Relaxed structures: Fm-3m SrS(100) on C2/m Ga2O3(100)

2 cells of SrS(100) on 2 of Ga2O3(100), with [010] along [001]; the film is strained by +0.9% and −3.6% in the plane and +0.7% along its normal. The learned potential PET-MAD placed the film on the substrate, for up to three pairs of terminations. DFT then relaxed up to 6 Å on each side of the interface, with the rest of the substrate held and the rest of the film rigid, and the same atoms of each slab alone.

The interface (32 Ga, 48 O, 12 S and 12 Sr atoms), relaxed in r2SCAN+rVV10:
104
Lattice="0 5.807 0 -6.0793 0 0 0 0 53.76" pbc="T T F"
O -4.562 1.219 7.044
O -1.522 1.219 7.044
O -4.56 4.522 7.062
O -1.52 4.522 7.062
Ga -3.042 5.777 7.321
Ga -0.002 5.777 7.321
Ga -4.56 2.866 7.922
Ga -1.52 2.866 7.922
O -3.04 2.854 8.984
O 0 2.854 8.984
O -3.04 5.8 9.212
O 0 5.8 9.212
Ga -4.559 5.769 10.226
Ga -1.52 5.769 10.226
Ga -3.042 2.958 10.932
Ga -0.002 2.958 10.932
O -4.561 1.573 11.137
O -1.521 1.573 11.137
O -4.561 4.153 11.067
O -1.522 4.153 11.067
O -3.04 0.141 13.044
O 0 0.141 13.044
O -3.04 2.749 12.956
O 0 2.749 12.956
Ga -4.559 1.353 13.124
Ga -1.52 1.353 13.124
Ga -3.04 4.341 13.931
Ga 0 4.341 13.931
O -4.559 4.299 14.97
O -1.52 4.299 14.97
O -4.559 1.485 15.054
O -1.52 1.485 15.054
Ga -3.04 1.442 16.093
Ga 0 1.442 16.093
Ga -4.559 4.431 16.901
Ga -1.52 4.431 16.901
O -3.04 5.643 16.98
O 0 5.643 16.98
O -3.04 3.035 17.069
O 0 3.035 17.069
O -4.559 4.206 18.897
O -1.52 4.206 18.897
O -4.559 1.599 18.985
O -1.52 1.599 18.985
Ga -3.04 2.811 19.065
Ga 0 2.811 19.065
Ga -4.559 5.799 19.873
Ga -1.52 5.799 19.873
O -3.04 5.756 20.912
O 0 5.756 20.912
O -3.04 2.943 20.995
O 0 2.943 20.995
Ga -4.559 2.9 22.034
Ga -1.52 2.9 22.034
Ga -3.04 0.081 22.842
Ga 0 0.081 22.842
O -4.559 1.293 22.922
O -1.52 1.293 22.922
O -4.559 4.492 23.01
O -1.52 4.492 23.01
O -3.027 5.662 24.835
O -0.012 5.663 24.834
O -3.027 3.075 24.911
O -0.014 3.073 24.908
Ga -4.561 4.262 25.002
Ga -1.519 4.283 25.017
Ga -2.989 1.462 25.767
Ga -0.053 1.462 25.767
O -4.561 1.431 26.701
O -1.522 1.431 26.87
O -4.564 4.377 26.934
O -1.518 4.382 26.976
Ga -6.063 4.366 28.004
Ga -3.059 4.365 27.99
Ga -4.561 1.463 28.532
O -6.037 0.183 28.927
O -3.086 0.179 28.92
Ga -1.524 1.446 28.908
O -6.049 2.73 28.907
O -3.075 2.736 28.904
S -1.564 1.399 31.483
Sr -1.583 4.294 31.479
Sr -4.617 1.37 31.681
S -4.613 4.28 31.747
S -4.616 1.38 34.628
Sr -1.576 1.386 34.591
Sr -4.618 4.284 34.621
S -1.578 4.29 34.567
Sr -4.617 1.383 37.624
S -1.578 1.383 37.624
S -4.617 4.287 37.624
Sr -1.578 4.287 37.624
S -4.617 1.383 40.657
Sr -1.578 1.383 40.657
Sr -4.617 4.287 40.657
S -1.578 4.287 40.657
Sr -4.611 1.385 43.691
S -1.575 1.388 43.673
S -4.614 4.291 43.673
Sr -1.572 4.289 43.691
Sr -1.574 1.385 46.647
Sr -4.614 4.288 46.647
S -4.613 1.386 46.692
S -1.573 4.29 46.692

The strained slab of Fm-3m SrS(100) alone (12 S and 12 Sr atoms), relaxed in r2SCAN+rVV10:
24
Lattice="0 5.807 0 -6.0793 0 0 0 0 28.8" pbc="T T F"
S -1.59 1.368 6.846
S -4.631 4.271 6.848
Sr -4.63 1.367 6.894
Sr -1.588 4.27 6.892
Sr -1.593 1.367 9.849
Sr -4.633 4.272 9.85
S -4.633 1.369 9.868
S -1.593 4.271 9.868
Sr -4.635 1.367 12.886
S -1.595 1.367 12.886
S -4.635 4.27 12.886
Sr -1.595 4.27 12.886
S -4.635 1.367 15.919
Sr -1.595 1.367 15.919
Sr -4.635 4.27 15.919
S -1.595 4.27 15.919
S -1.592 1.371 18.935
S -4.632 4.275 18.935
Sr -4.629 1.369 18.953
Sr -1.589 4.272 18.953
Sr -1.591 1.368 21.909
Sr -4.631 4.272 21.909
S -4.63 1.37 21.954
S -1.591 4.273 21.954
